Relaxed structures: P4/mmm MnGa(001) on P63/mmc Ru(0001)

5 cells of MnGa(001) on 6 of Ru(0001), with [100] along [11-20]; the film is strained by +1.4% and −2.4% in the plane and +0.5% along its normal. The learned potential PET-MAD placed the film on the substrate, for up to three pairs of terminations. DFT then relaxed up to 6 Å on each side of the interface, with the rest of the substrate held and the rest of the film rigid, and the same atoms of each slab alone.

The interface (20 Ga, 20 Mn and 36 Ru atoms), relaxed in r2SCAN+rVV10:
76
Lattice="2.6992 0 0 0 14.0253 0 0 0 40.32" pbc="T T F"
Ru 0.001 1.557 7.412
Ru 1.35 3.895 7.412
Ru 0.001 6.232 7.412
Ru 1.35 8.57 7.412
Ru 0.001 10.907 7.412
Ru 1.35 13.245 7.412
Ru 1.35 0.779 9.464
Ru 0 3.117 9.464
Ru 1.35 5.455 9.464
Ru 0 7.792 9.464
Ru 1.35 10.13 9.464
Ru 0 12.467 9.464
Ru 2.699 1.557 11.615
Ru 1.349 3.895 11.615
Ru 2.699 6.232 11.615
Ru 1.349 8.57 11.615
Ru 2.699 10.907 11.615
Ru 1.349 13.245 11.615
Ru 1.347 5.438 13.746
Ru 1.344 0.762 13.784
Ru 0.006 3.093 13.763
Ru 0.002 7.788 13.752
Ru 1.346 10.127 13.773
Ru 0.006 12.459 13.787
Ru 1.362 3.892 15.84
Ru 2.691 6.231 15.815
Ru 2.686 1.556 15.894
Ru 1.361 8.565 15.858
Ru 2.686 10.901 15.908
Ru 1.368 13.24 15.921
Ru 1.307 5.442 17.89
Ru 0.047 7.731 17.921
Ru 1.3 0.813 18.007
Ru 0.049 3.154 17.953
Ru 1.297 10.071 17.988
Ru 0.06 12.455 18.017
Mn 2.428 5.285 20.093
Mn 1.618 8.138 20.084
Mn 2.305 10.895 20.127
Mn 1.838 2.418 20.158
Mn 1.995 13.653 20.166
Ga 0.714 3.864 22.042
Ga 0.703 6.682 22.049
Ga 0.639 1.044 22.053
Ga 0.661 9.488 22.073
Ga 0.724 12.277 22.064
Mn 2.023 2.464 23.869
Mn 2.067 5.267 23.871
Mn 2.014 8.071 23.881
Mn 2.054 10.882 23.889
Mn 2.03 13.686 23.883
Ga 0.688 1.062 25.713
Ga 0.688 3.867 25.713
Ga 0.688 6.672 25.713
Ga 0.688 9.477 25.713
Ga 0.688 12.282 25.713
Mn 2.038 2.464 27.544
Mn 2.038 5.269 27.544
Mn 2.038 8.074 27.544
Mn 2.038 10.879 27.544
Mn 2.038 13.684 27.544
Ga 0.688 1.062 29.375
Ga 0.688 3.867 29.375
Ga 0.688 6.672 29.375
Ga 0.688 9.477 29.375
Ga 0.688 12.282 29.375
Mn 2.038 2.464 31.206
Mn 2.038 5.269 31.206
Mn 2.038 8.074 31.206
Mn 2.038 10.879 31.206
Mn 2.038 13.684 31.206
Ga 0.688 1.062 33.037
Ga 0.688 3.867 33.037
Ga 0.688 6.672 33.037
Ga 0.688 9.477 33.037
Ga 0.688 12.282 33.037

The strained slab of P4/mmm MnGa(001) alone (20 Ga and 20 Mn atoms), relaxed in r2SCAN+rVV10:
40
Lattice="2.6992 0 0 0 14.0253 0 0 0 25.92" pbc="T T F"
Mn 2.04 2.462 6.576
Mn 2.04 5.267 6.576
Mn 2.04 8.072 6.576
Mn 2.04 10.877 6.576
Mn 2.04 13.682 6.576
Ga 0.691 1.06 8.39
Ga 0.691 3.865 8.39
Ga 0.691 6.67 8.39
Ga 0.691 9.475 8.39
Ga 0.691 12.28 8.39
Mn 2.04 2.462 10.21
Mn 2.04 5.267 10.21
Mn 2.04 8.072 10.21
Mn 2.04 10.877 10.21
Mn 2.04 13.682 10.21
Ga 0.691 1.06 12.045
Ga 0.691 3.865 12.045
Ga 0.691 6.67 12.045
Ga 0.691 9.475 12.045
Ga 0.691 12.28 12.045
Mn 2.04 2.462 13.875
Mn 2.04 5.267 13.875
Mn 2.04 8.072 13.875
Mn 2.04 10.877 13.875
Mn 2.04 13.682 13.875
Ga 0.691 1.06 15.706
Ga 0.691 3.865 15.706
Ga 0.691 6.67 15.706
Ga 0.691 9.475 15.706
Ga 0.691 12.28 15.706
Mn 2.04 2.462 17.537
Mn 2.04 5.267 17.537
Mn 2.04 8.072 17.537
Mn 2.04 10.877 17.537
Mn 2.04 13.682 17.537
Ga 0.691 1.06 19.368
Ga 0.691 3.865 19.368
Ga 0.691 6.67 19.368
Ga 0.691 9.475 19.368
Ga 0.691 12.28 19.368
